Relaxed crystal structures

HfNbNi2 (P4/mmm), relaxed in r2SCAN:
{"group": "P4/mmm", "cell": {"a": 4.349, "c": 3.197}, "sites": [["Hf", "1a", 0, 0, 0], ["Nb", "1c", 0.5, 0.5, 0], ["Ni", "2e", 0, 0.5, 0.5]]}

HfNbNi2 (P4/nmm), relaxed in r2SCAN:
{"group": "P4/nmm", "origin": 2, "cell": {"a": 3.193, "c": 11.859}, "sites": [["Hf", "2c", 0.25, 0.25, 0.0881], ["Nb", "2c", 0.25, 0.25, 0.5772], ["Ni", "2c", 0.25, 0.25, 0.3174], ["Ni", "2c", 0.25, 0.25, 0.7934]]}

HfNbNi2 (Pmmn), relaxed in r2SCAN:
{"group": "Pmmn", "origin": 2, "cell": {"a": 3.155, "b": 3.968, "c": 9.727}, "sites": [["Hf", "2a", 0.25, 0.25, 0.8874], ["Nb", "2b", 0.75, 0.25, 0.3976], ["Ni", "2a", 0.25, 0.25, 0.175], ["Ni", "2b", 0.75, 0.25, 0.6648]]}

HfNbNi2 (R3m), relaxed in r2SCAN:
{"group": "R3m", "cell": {"a": 4.955, "c": 41.285}, "sites": [["Ni", "3a", 0, 0, 0], ["Hf", "3a", 0, 0, 0.1075], ["Hf", "3a", 0, 0, 0.2265], ["Hf", "3a", 0, 0, 0.3423], ["Nb", "3a", 0, 0, 0.4094], ["Nb", "3a", 0, 0, 0.4696], ["Nb", "3a", 0, 0, 0.5316], ["Nb", "3a", 0, 0, 0.5912], ["Hf", "3a", 0, 0, 0.6582], ["Hf", "3a", 0, 0, 0.7745], ["Nb", "3a", 0, 0, 0.8935], ["Ni", "9b", 0.5013, 0.4987, 0.3816], ["Ni", "9b", 0.4988, 0.5012, 0.5007], ["Ni", "9b", 0.4987, 0.5013, 0.6187]]}

HfNbNi2 (R3m), relaxed in r2SCAN:
{"group": "R3m", "cell": {"a": 4.981, "c": 106.389}, "sites": [["Ni", "3a", 0, 0, 0], ["Nb", "3a", 0, 0, 0.0405], ["Hf", "3a", 0, 0, 0.0876], ["Nb", "3a", 0, 0, 0.1139], ["Nb", "3a", 0, 0, 0.1371], ["Hf", "3a", 0, 0, 0.1633], ["Hf", "3a", 0, 0, 0.2084], ["Ni", "9b", 0.4963, 0.5037, 0.1027], ["Ni", "9b", 0.4994, 0.5006, 0.1484], ["Nb", "3a", 0, 0, 0.2501], ["Nb", "3a", 0, 0, 0.2919], ["Hf", "3a", 0, 0, 0.3368], ["Nb", "3a", 0, 0, 0.363], ["Nb", "3a", 0, 0, 0.386], ["Hf", "3a", 0, 0, 0.4121], ["Hf", "3a", 0, 0, 0.4593], ["Ni", "9b", 0.5009, 0.4991, 0.3518], ["Ni", "9b", 0.5049, 0.4951, 0.3971], ["Ni", "3a", 0, 0, 0.5003], ["Nb", "3a", 0, 0, 0.5407], ["Hf", "3a", 0, 0, 0.5878], ["Nb", "3a", 0, 0, 0.614], ["Nb", "3a", 0, 0, 0.637], ["Hf", "3a", 0, 0, 0.6631], ["Hf", "3a", 0, 0, 0.7082], ["Ni", "9b", 0.4977, 0.5023, 0.6029], ["Ni", "9b", 0.5004, 0.4996, 0.6481], ["Nb", "3a", 0, 0, 0.7499], ["Hf", "3a", 0, 0, 0.7919], ["Hf", "3a", 0, 0, 0.8371], ["Nb", "3a", 0, 0, 0.8632], ["Nb", "3a", 0, 0, 0.8862], ["Hf", "3a", 0, 0, 0.9124], ["Hf", "3a", 0, 0, 0.9593], ["Ni", "9b", 0.5009, 0.4991, 0.852], ["Ni", "9b", 0.5048, 0.4952, 0.8973]]}

HfNbNi2 (C2/m), relaxed in r2SCAN:
{"group": "C2/m", "cell": {"a": 9.692, "b": 3.152, "c": 7.979, "beta": 89.86}, "sites": [["Nb", "4i", 0.1435, 0, 0.1209], ["Hf", "4i", 0.1405, 0, 0.6286], ["Ni", "4i", 0.4217, 0, 0.1209], ["Ni", "4i", 0.4165, 0, 0.6309]]}

HfNbNi2 (P4/nmm), relaxed in r2SCAN:
{"group": "P4/nmm", "origin": 2, "cell": {"a": 3.232, "c": 114.299}, "sites": [["Ni", "2c", 0.25, 0.25, 0.0058], ["Hf", "2c", 0.75, 0.75, 0.0176], ["Ni", "2c", 0.25, 0.25, 0.0293], ["Ni", "2c", 0.75, 0.75, 0.041], ["Hf", "2c", 0.25, 0.25, 0.0528], ["Ni", "2c", 0.75, 0.75, 0.0645], ["Ni", "2c", 0.25, 0.25, 0.0762], ["Hf", "2c", 0.75, 0.75, 0.0879], ["Ni", "2c", 0.25, 0.25, 0.0997], ["Ni", "2c", 0.75, 0.75, 0.1113], ["Hf", "2c", 0.25, 0.25, 0.1231], ["Ni", "2c", 0.75, 0.75, 0.1348], ["Ni", "2c", 0.25, 0.25, 0.1465], ["Hf", "2c", 0.75, 0.75, 0.1583], ["Ni", "2c", 0.25, 0.25, 0.17], ["Ni", "2c", 0.75, 0.75, 0.1817], ["Hf", "2c", 0.25, 0.25, 0.1934], ["Ni", "2c", 0.75, 0.75, 0.2052], ["Ni", "2c", 0.25, 0.25, 0.2168], ["Hf", "2c", 0.75, 0.75, 0.2286], ["Ni", "2c", 0.25, 0.25, 0.2404], ["Ni", "2c", 0.75, 0.75, 0.252], ["Hf", "2c", 0.25, 0.25, 0.2638], ["Ni", "2c", 0.75, 0.75, 0.2755], ["Ni", "2c", 0.25, 0.25, 0.2872], ["Hf", "2c", 0.75, 0.75, 0.2989], ["Ni", "2c", 0.25, 0.25, 0.3108], ["Ni", "2c", 0.75, 0.75, 0.3225], ["Hf", "2c", 0.25, 0.25, 0.3334], ["Ni", "2c", 0.75, 0.75, 0.347], ["Nb", "2c", 0.25, 0.25, 0.3601], ["Nb", "2c", 0.75, 0.75, 0.3743], ["Nb", "2c", 0.25, 0.25, 0.3886], ["Nb", "2c", 0.75, 0.75, 0.4038], ["Nb", "2c", 0.25, 0.25, 0.4184], ["Nb", "2c", 0.75, 0.75, 0.4332], ["Nb", "2c", 0.25, 0.25, 0.4481], ["Nb", "2c", 0.75, 0.75, 0.4629], ["Nb", "2c", 0.25, 0.25, 0.4777], ["Nb", "2c", 0.75, 0.75, 0.4926]]}

HfNbNi2 (P4/nmm), relaxed in r2SCAN:
{"group": "P4/nmm", "origin": 2, "cell": {"a": 3.235, "c": 34.258}, "sites": [["Ni", "2c", 0.25, 0.25, 0.0194], ["Hf", "2c", 0.75, 0.75, 0.0586], ["Ni", "2c", 0.25, 0.25, 0.0978], ["Ni", "2c", 0.75, 0.75, 0.1368], ["Hf", "2c", 0.25, 0.25, 0.1757], ["Ni", "2c", 0.75, 0.75, 0.2153], ["Ni", "2c", 0.25, 0.25, 0.2546], ["Hf", "2c", 0.75, 0.75, 0.2909], ["Ni", "2c", 0.25, 0.25, 0.3362], ["Nb", "2c", 0.75, 0.75, 0.3798], ["Nb", "2c", 0.25, 0.25, 0.4269], ["Nb", "2c", 0.75, 0.75, 0.4743]]}

HfNbNi2 (R-3m), relaxed in r2SCAN:
{"group": "R-3m", "cell": {"a": 5.002, "c": 114.575}, "sites": [["Ni", "3a", 0, 0, 0], ["Hf", "6c", 0, 0, 0.3369], ["Ni", "18h", 0.5031, 0.4969, 0.3505], ["Hf", "6c", 0, 0, 0.3634], ["Nb", "6c", 0, 0, 0.7022], ["Hf", "6c", 0, 0, 0.0391], ["Ni", "18h", 0.4958, 0.5042, 0.0531], ["Nb", "6c", 0, 0, 0.0633], ["Nb", "6c", 0, 0, 0.0845], ["Nb", "6c", 0, 0, 0.7398], ["Nb", "6c", 0, 0, 0.4078], ["Ni", "18h", 0.5043, 0.4957, 0.0945], ["Hf", "6c", 0, 0, 0.109], ["Nb", "6c", 0, 0, 0.4453], ["Hf", "6c", 0, 0, 0.7845], ["Ni", "18h", 0.5013, 0.4987, 0.7972], ["Hf", "6c", 0, 0, 0.8115], ["Nb", "6c", 0, 0, 0.1485], ["Hf", "6c", 0, 0, 0.4864], ["Ni", "9d", 0.5, 0, 0.5]]}

HfNbNi2 (R-3m), no spin, relaxed in r2SCAN:
{"group": "R-3m", "cell": {"a": 5.004, "c": 114.504}, "sites": [["Ni", "3a", 0, 0, 0], ["Hf", "6c", 0, 0, 0.3381], ["Ni", "18h", 0.5023, 0.4977, 0.3502], ["Hf", "6c", 0, 0, 0.3649], ["Nb", "6c", 0, 0, 0.7018], ["Nb", "6c", 0, 0, 0.0375], ["Ni", "18h", 0.4957, 0.5043, 0.053], ["Nb", "6c", 0, 0, 0.0622], ["Nb", "6c", 0, 0, 0.0845], ["Hf", "6c", 0, 0, 0.7397], ["Nb", "6c", 0, 0, 0.4073], ["Ni", "18h", 0.5029, 0.4971, 0.0943], ["Hf", "6c", 0, 0, 0.1092], ["Nb", "6c", 0, 0, 0.4453], ["Hf", "6c", 0, 0, 0.7844], ["Ni", "18h", 0.5013, 0.4987, 0.7973], ["Hf", "6c", 0, 0, 0.8114], ["Nb", "6c", 0, 0, 0.1485], ["Hf", "6c", 0, 0, 0.4864], ["Ni", "9d", 0.5, 0, 0.5]]}

HfNbNi2 (Pm), relaxed in r2SCAN:
{"group": "Pm", "cell": {"a": 9.295, "b": 4.992, "c": 16.417, "beta": 89.93}, "sites": [["Nb", "1a", 0.0593, 0, 0.8506], ["Nb", "1a", 0.5569, 0, 0.6512], ["Nb", "1b", 0.9516, 0.5, 0.1477], ["Nb", "1b", 0.4509, 0.5, 0.3535], ["Nb", "1a", 0.3073, 0, 0.6036], ["Nb", "1a", 0.8081, 0, 0.8982], ["Nb", "1b", 0.7027, 0.5, 0.4008], ["Nb", "1b", 0.204, 0.5, 0.1], ["Nb", "1a", 0.5265, 0, 0.4609], ["Nb", "1a", 0.0276, 0, 0.0407], ["Hf", "1b", 0.4829, 0.5, 0.545], ["Hf", "1b", 0.9847, 0.5, 0.9576], ["Hf", "1a", 0.6339, 0, 0.3007], ["Hf", "1a", 0.1342, 0, 0.2004], ["Nb", "1b", 0.3835, 0.5, 0.7109], ["Hf", "1b", 0.8834, 0.5, 0.7892], ["Hf", "1a", 0.0213, 0, 0.5602], ["Hf", "1a", 0.5197, 0, 0.9396], ["Hf", "1b", 0.9839, 0.5, 0.4589], ["Hf", "1b", 0.4857, 0.5, 0.0418], ["Hf", "1a", 0.8337, 0, 0.7026], ["Hf", "1a", 0.3358, 0, 0.7939], ["Hf", "1b", 0.1724, 0.5, 0.296], ["Hf", "1b", 0.6724, 0.5, 0.2049], ["Nb", "1a", 0.0756, 0, 0.3785], ["Nb", "1a", 0.5759, 0, 0.1222], ["Ni", "1b", 0.9336, 0.5, 0.6258], ["Ni", "1b", 0.4336, 0.5, 0.8747], ["Ni", "1a", 0.3325, 0, 0.3308], ["Ni", "1a", 0.8325, 0, 0.1703], ["Ni", "1b", 0.6789, 0.5, 0.6698], ["Ni", "1b", 0.1817, 0.5, 0.8304], ["Ni", "1a", 0.8231, 0, 0.4277], ["Ni", "1a", 0.3241, 0, 0.0731], ["Ni", "1b", 0.188, 0.5, 0.5807], ["Ni", "1b", 0.6882, 0.5, 0.9202], ["Ni", "2c", 0.114, 0.2474, 0.7049], ["Ni", "2c", 0.6125, 0.2473, 0.7953], ["Ni", "2c", 0.8966, 0.2584, 0.2955], ["Ni", "2c", 0.3971, 0.2582, 0.2054], ["Ni", "2c", 0.261, 0.2531, 0.4575], ["Ni", "2c", 0.7618, 0.2535, 0.0436], ["Ni", "2c", 0.7514, 0.2495, 0.5485], ["Ni", "2c", 0.2519, 0.2497, 0.9522]]}

NbNi (Pmc21), no spin, relaxed in r2SCAN:
{"group": "Pmc2_1", "cell": {"a": 4.893, "b": 16.112, "c": 9.229}, "sites": [["Nb", "2a", 0, 0.0428, 0], ["Nb", "2a", 0, 0.0994, 0.2767], ["Nb", "2a", 0, 0.1475, 0.5418], ["Nb", "2a", 0, 0.1898, 0.8349], ["Nb", "2a", 0, 0.2894, 0.3158], ["Nb", "2a", 0, 0.3701, 0.7693], ["Nb", "2a", 0, 0.4528, 0.2136], ["Nb", "2b", 0.5, 0.0388, 0.455], ["Nb", "2b", 0.5, 0.205, 0.36], ["Nb", "2b", 0.5, 0.2925, 0.8501], ["Nb", "2b", 0.5, 0.3503, 0.1334], ["Nb", "2b", 0.5, 0.3996, 0.4009], ["Nb", "2b", 0.5, 0.4567, 0.681], ["Ni", "2a", 0, 0.325, 0.0261], ["Ni", "2a", 0, 0.4191, 0.5094], ["Ni", "2b", 0.5, 0.0804, 0.1618], ["Ni", "2b", 0.5, 0.1255, 0.9086], ["Ni", "2b", 0.5, 0.1696, 0.6524], ["Ni", "4c", 0.2476, 0.0448, 0.7268], ["Ni", "4c", 0.2514, 0.2033, 0.0935], ["Ni", "4c", 0.2559, 0.2921, 0.5792], ["Ni", "4c", 0.2558, 0.4558, 0.9524]]}

NbNi (R-3m), no spin, relaxed in r2SCAN:
{"group": "R-3m", "cell": {"a": 4.875, "c": 53.01}, "sites": [["Nb", "3a", 0, 0, 0], ["Nb", "6c", 0, 0, 0.0847], ["Nb", "6c", 0, 0, 0.1726], ["Nb", "6c", 0, 0, 0.2245], ["Nb", "6c", 0, 0, 0.2736], ["Nb", "6c", 0, 0, 0.3271], ["Nb", "6c", 0, 0, 0.4182], ["Ni", "3b", 0, 0, 0.5], ["Ni", "18h", 0.1642, 0.8358, 0.6268], ["Ni", "18h", 0.1666, 0.8334, 0.5372]]}

HfNbNi2 (Pm), relaxed in r2SCAN:
{"group": "Pm", "cell": {"a": 9.264, "b": 10.026, "c": 8.206, "beta": 89.55}, "sites": [["Nb", "1a", 0, 0, 0.5], ["Nb", "1b", 0.0013, 0.5, 0.4971], ["Ni", "1a", 0.5012, 0, 0.0008], ["Ni", "1b", 0.5019, 0.5, 0.0009], ["Nb", "1a", 0.948, 0, 0.1537], ["Nb", "1a", 0.0542, 0, 0.846], ["Nb", "1b", 0.9432, 0.5, 0.1587], ["Hf", "1b", 0.0591, 0.5, 0.8464], ["Hf", "1a", 0.4497, 0, 0.3312], ["Hf", "1a", 0.5517, 0, 0.6709], ["Hf", "1b", 0.451, 0.5, 0.3297], ["Hf", "1b", 0.5524, 0.5, 0.6687], ["Ni", "1a", 0.2471, 0, 0.0899], ["Ni", "1a", 0.7551, 0, 0.9103], ["Ni", "1a", 0.7435, 0, 0.4049], ["Ni", "1a", 0.258, 0, 0.5953], ["Ni", "1b", 0.2482, 0.5, 0.0913], ["Ni", "1b", 0.7548, 0.5, 0.9109], ["Ni", "1b", 0.7431, 0.5, 0.4054], ["Ni", "1b", 0.2585, 0.5, 0.5941], ["Nb", "2c", 0.1258, 0.2485, 0.0516], ["Nb", "2c", 0.8759, 0.2493, 0.9511], ["Nb", "2c", 0.6263, 0.2497, 0.4548], ["Nb", "2c", 0.3759, 0.2504, 0.5459], ["Hf", "2c", 0.9016, 0.2494, 0.3387], ["Hf", "2c", 0.1007, 0.2472, 0.6598], ["Hf", "2c", 0.4079, 0.2493, 0.1442], ["Hf", "2c", 0.5943, 0.2509, 0.8556], ["Ni", "2c", 0.1834, 0.1288, 0.3376], ["Ni", "2c", 0.8176, 0.1291, 0.6631], ["Ni", "2c", 0.6795, 0.1271, 0.1566], ["Ni", "2c", 0.3228, 0.1269, 0.8439], ["Ni", "2c", 0.1847, 0.3708, 0.3371], ["Ni", "2c", 0.8197, 0.371, 0.6622], ["Ni", "2c", 0.6793, 0.3722, 0.1567], ["Ni", "2c", 0.3252, 0.3718, 0.8445]]}

HfNbNi2 (P21/m), relaxed in r2SCAN:
{"group": "P2_1/m", "cell": {"a": 5.931, "b": 4.001, "c": 5.133, "beta": 93.1}, "sites": [["Hf", "2e", 0.1768, 0.25, 0.1399], ["Nb", "2e", 0.6711, 0.25, 0.3705], ["Ni", "2e", 0.0635, 0.25, 0.638], ["Ni", "2e", 0.5301, 0.25, 0.8529]]}

HfNbNi2 (Pm), relaxed in r2SCAN:
{"group": "Pm", "cell": {"a": 9.261, "b": 10.014, "c": 8.217, "beta": 89.58}, "sites": [["Nb", "2c", 0, 0.2454, 0.497], ["Ni", "2c", 0.5008, 0.2496, -0.0003], ["Nb", "2c", 0.9424, 0.2495, 0.1568], ["Hf", "2c", 0.0588, 0.2478, 0.8425], ["Hf", "2c", 0.45, 0.2498, 0.3287], ["Hf", "2c", 0.5509, 0.25, 0.6683], ["Ni", "2c", 0.2471, 0.25, 0.0895], ["Ni", "2c", 0.7542, 0.2499, 0.9092], ["Ni", "2c", 0.742, 0.2499, 0.4037], ["Ni", "2c", 0.2589, 0.2498, 0.5917], ["Nb", "1a", 0.1247, 0, 0.05], ["Nb", "1b", 0.1243, 0.5, 0.0524], ["Nb", "1a", 0.8757, 0, 0.9481], ["Nb", "1b", 0.8749, 0.5, 0.9502], ["Nb", "1a", 0.6242, 0, 0.4548], ["Nb", "1b", 0.6253, 0.5, 0.4532], ["Nb", "1a", 0.3699, 0, 0.5462], ["Nb", "1b", 0.3749, 0.5, 0.5446], ["Hf", "1a", 0.9016, 0, 0.3383], ["Hf", "1b", 0.901, 0.5, 0.3386], ["Nb", "1a", 0.1004, 0, 0.6578], ["Hf", "1b", 0.0993, 0.5, 0.6535], ["Hf", "1a", 0.4066, 0, 0.1426], ["Hf", "1b", 0.4068, 0.5, 0.1418], ["Hf", "1a", 0.5931, 0, 0.8546], ["Hf", "1b", 0.5938, 0.5, 0.8539], ["Ni", "2c", 0.1852, 0.1206, 0.3352], ["Ni", "2c", 0.1823, 0.3787, 0.3362], ["Ni", "2c", 0.8153, 0.1202, 0.6601], ["Ni", "2c", 0.8192, 0.3787, 0.6606], ["Ni", "2c", 0.6781, 0.1221, 0.1559], ["Ni", "2c", 0.6782, 0.3776, 0.1552], ["Ni", "2c", 0.3247, 0.1216, 0.842], ["Ni", "2c", 0.324, 0.3778, 0.8427]]}

NbNi (Pnma), no spin, relaxed in r2SCAN:
{"group": "Pnma", "cell": {"a": 5.661, "b": 3.984, "c": 5.118}, "sites": [["Nb", "4c", 0.1645, 0.25, 0.1317], ["Ni", "4c", 0.0485, 0.25, 0.6354]]}

HfNbNi2 (P-1), relaxed in r2SCAN:
{"group": "P-1", "cell": {"a": 4.943, "b": 5.012, "c": 11.112, "alpha": 91.68, "beta": 93.3, "gamma": 119.15}, "sites": [["Hf", "2i", 0.0404, 0.2644, 0.0944], ["Hf", "2i", 0.423, 0.9466, 0.2198], ["Nb", "2i", 0.0383, 0.0289, 0.6221], ["Nb", "2i", 0.3448, 0.6849, 0.4993], ["Ni", "2i", 0.0471, 0.5394, 0.6941], ["Ni", "2i", 0.1939, 0.3195, 0.8531], ["Ni", "2i", 0.4468, 0.4588, 0.3016], ["Ni", "2i", 0.4886, 0.756, 0.9962]]}
